Relaxed structures: AcOH

In AcOH, one O atom in 8 was replaced by N, P or S. All runs used one cell of 24 atoms, in which the atoms and the lattice relaxed.

AcOH (R-3m), relaxed in r2SCAN:
{"group": "R-3m", "cell": {"a": 4.202, "c": 20.864}, "sites": [["Ac", "6c", 0, 0, 0.2424], ["H", "6c", 0, 0, 0.3709], ["O", "6c", 0, 0, 0.1217]]}

AcOH (R-3m), relaxed in r2SCAN+rVV10:
{"group": "R-3m", "cell": {"a": 4.188, "c": 20.773}, "sites": [["Ac", "6c", 0, 0, 0.2426], ["H", "6c", 0, 0, 0.3708], ["O", "6c", 0, 0, 0.1216]]}

N substituting for O in AcOH (R-3m), 1 in 8, spin-polarized, relaxed in r2SCAN (doubtful: the run may have ended in a false, metastable or unconverged electronic or spin state):
{"group": "R3m", "cell": {"a": 8.411, "c": 20.888}, "sites": [["Ac", "3a", 0, 0, 0.2427], ["Ac", "3a", 0, 0, 0.7578], ["Ac", "9b", 0.0003, 0.5001, 0.2426], ["Ac", "9b", 0.168, 0.3359, 0.0905], ["H", "3a", 0, 0, 0.3726], ["H", "3a", 0, 0, 0.6289], ["H", "9b", 0.0038, 0.5019, 0.3707], ["H", "9b", 0.1679, 0.3358, 0.9628], ["N", "3a", 0, 0, 0.1185], ["O", "3a", 0, 0, 0.8784], ["O", "9b", 0.0008, 0.5004, 0.1218], ["O", "9b", 0.1669, 0.3338, 0.2119]]}

N substituting for O in AcOH (R-3m), 1 in 8, spin-polarized, relaxed in PBEsol:
{"group": "R3m", "cell": {"a": 8.335, "c": 20.632}, "sites": [["Ac", "3a", 0, 0, 0.258], ["Ac", "3a", 0, 0, 0.7423], ["Ac", "9b", 0.002, 0.501, 0.7428], ["Ac", "9b", 0.1668, 0.3336, 0.5905], ["H", "3a", 0, 0, 0.1295], ["H", "3a", 0, 0, 0.8704], ["H", "9b", 0.0029, 0.5014, 0.8706], ["H", "9b", 0.1671, 0.3343, 0.4627], ["N", "3a", 0, 0, 0.3801], ["O", "3a", 0, 0, 0.6211], ["O", "9b", 0.0001, 0.5001, 0.3785], ["O", "9b", 0.0018, 0.5009, 0.6211]]}

N substituting for O in AcOH (R-3m), 1 in 8, spin-polarized, relaxed in r2SCAN+rVV10 (doubtful: the run may have ended in a false, metastable or unconverged electronic or spin state):
{"group": "R3m", "cell": {"a": 8.385, "c": 20.787}, "sites": [["Ac", "3a", 0, 0, 0.2572], ["Ac", "3a", 0, 0, 0.7424], ["Ac", "9b", 0.0026, 0.5013, 0.743], ["Ac", "9b", 0.1668, 0.3336, 0.5904], ["H", "3a", 0, 0, 0.1277], ["H", "3a", 0, 0, 0.871], ["H", "9b", 0.0026, 0.5013, 0.8705], ["H", "9b", 0.1686, 0.3372, 0.4626], ["N", "3a", 0, 0, 0.382], ["O", "3a", 0, 0, 0.6214], ["O", "9b", 0.0004, 0.5002, 0.6213], ["O", "9b", 0.167, 0.3341, 0.7117]]}

P substituting for O in AcOH (R-3m), 1 in 8, spin-polarized, relaxed in r2SCAN:
{"group": "R3m", "cell": {"a": 8.571, "c": 20.566}, "sites": [["Ac", "3a", 0, 0, 0.2618], ["Ac", "3a", 0, 0, 0.7479], ["Ac", "9b", 0.1705, 0.341, 0.0831], ["Ac", "9b", 0.1794, 0.3588, 0.5942], ["H", "3a", 0, 0, 0.125], ["H", "3a", 0, 0, 0.8717], ["H", "9b", 0.0255, 0.5128, 0.8766], ["H", "9b", 0.1753, 0.3506, 0.4644], ["O", "3a", 0, 0, 0.3791], ["O", "9b", 0.0044, 0.5022, 0.6276], ["O", "9b", 0.0137, 0.5069, 0.3797], ["P", "3a", 0, 0, 0.5376]]}

P substituting for O in AcOH (R-3m), 1 in 8, spin-polarized, relaxed in PBEsol:
{"group": "R3m", "cell": {"a": 8.454, "c": 20.35}, "sites": [["Ac", "3a", 0, 0, 0.2387], ["Ac", "3a", 0, 0, 0.7512], ["Ac", "9b", 0.0076, 0.5038, 0.7501], ["Ac", "9b", 0.0228, 0.5114, 0.2398], ["H", "3a", 0, 0, 0.3731], ["H", "3a", 0, 0, 0.6279], ["H", "9b", 0.0151, 0.5076, 0.3682], ["H", "9b", 0.1752, 0.3503, 0.9557], ["O", "3a", 0, 0, 0.1213], ["O", "9b", 0.168, 0.336, 0.2064], ["O", "9b", 0.1733, 0.3467, 0.4531], ["P", "3a", 0, 0, 0.9684]]}

P substituting for O in AcOH (R-3m), 1 in 8, spin-polarized, relaxed in r2SCAN+rVV10:
{"group": "R3m", "cell": {"a": 8.537, "c": 20.477}, "sites": [["Ac", "3a", 0, 0, 0.2523], ["Ac", "3a", 0, 0, 0.7384], ["Ac", "9b", 0.0074, 0.5037, 0.25], ["Ac", "9b", 0.0252, 0.5126, 0.7395], ["H", "3a", 0, 0, 0.1287], ["H", "3a", 0, 0, 0.8744], ["H", "9b", 0.0169, 0.5084, 0.8688], ["H", "9b", 0.1784, 0.3568, 0.4563], ["O", "3a", 0, 0, 0.621], ["O", "9b", 0.1685, 0.3371, 0.706], ["O", "9b", 0.1731, 0.3462, 0.9533], ["P", "3a", 0, 0, 0.4637]]}

S substituting for O in AcOH (R-3m), 1 in 8, relaxed in r2SCAN:
{"group": "R3m", "cell": {"a": 8.611, "c": 20.834}, "sites": [["Ac", "3a", 0, 0, 0.2553], ["Ac", "3a", 0, 0, 0.7403], ["Ac", "9b", 0.0298, 0.5149, 0.7425], ["Ac", "9b", 0.1671, 0.3341, 0.589], ["H", "3a", 0, 0, 0.1325], ["H", "3a", 0, 0, 0.8737], ["H", "9b", 0.0075, 0.5037, 0.8706], ["H", "9b", 0.1769, 0.3538, 0.4624], ["O", "3a", 0, 0, 0.6207], ["O", "9b", 0.002, 0.501, 0.6206], ["O", "9b", 0.1693, 0.3386, 0.7099], ["S", "3a", 0, 0, 0.3923]]}

S substituting for O in AcOH (R-3m), 1 in 8, relaxed in PBEsol:
{"group": "R3m", "cell": {"a": 8.521, "c": 20.583}, "sites": [["Ac", "3a", 0, 0, 0.2596], ["Ac", "3a", 0, 0, 0.7444], ["Ac", "9b", 0.0003, 0.5001, 0.7446], ["Ac", "9b", 0.1815, 0.3631, 0.5904], ["H", "3a", 0, 0, 0.1274], ["H", "3a", 0, 0, 0.8668], ["H", "9b", 0.0167, 0.5083, 0.8717], ["H", "9b", 0.1703, 0.3405, 0.4623], ["O", "3a", 0, 0, 0.38], ["O", "9b", 0.0035, 0.5017, 0.6232], ["O", "9b", 0.1677, 0.3354, 0.7128], ["S", "3a", 0, 0, 0.6071]]}

S substituting for O in AcOH (R-3m), 1 in 8, relaxed in r2SCAN+rVV10:
{"group": "R3m", "cell": {"a": 8.581, "c": 20.727}, "sites": [["Ac", "3a", 0, 0, 0.2595], ["Ac", "3a", 0, 0, 0.7446], ["Ac", "9b", 0.0004, 0.5002, 0.7447], ["Ac", "9b", 0.1817, 0.3633, 0.5905], ["H", "3a", 0, 0, 0.1268], ["H", "3a", 0, 0, 0.8671], ["H", "9b", 0.0195, 0.5097, 0.8712], ["H", "9b", 0.1702, 0.3404, 0.4626], ["O", "3a", 0, 0, 0.3798], ["O", "9b", 0.0045, 0.5022, 0.6233], ["O", "9b", 0.1676, 0.3352, 0.7128], ["S", "3a", 0, 0, 0.607]]}
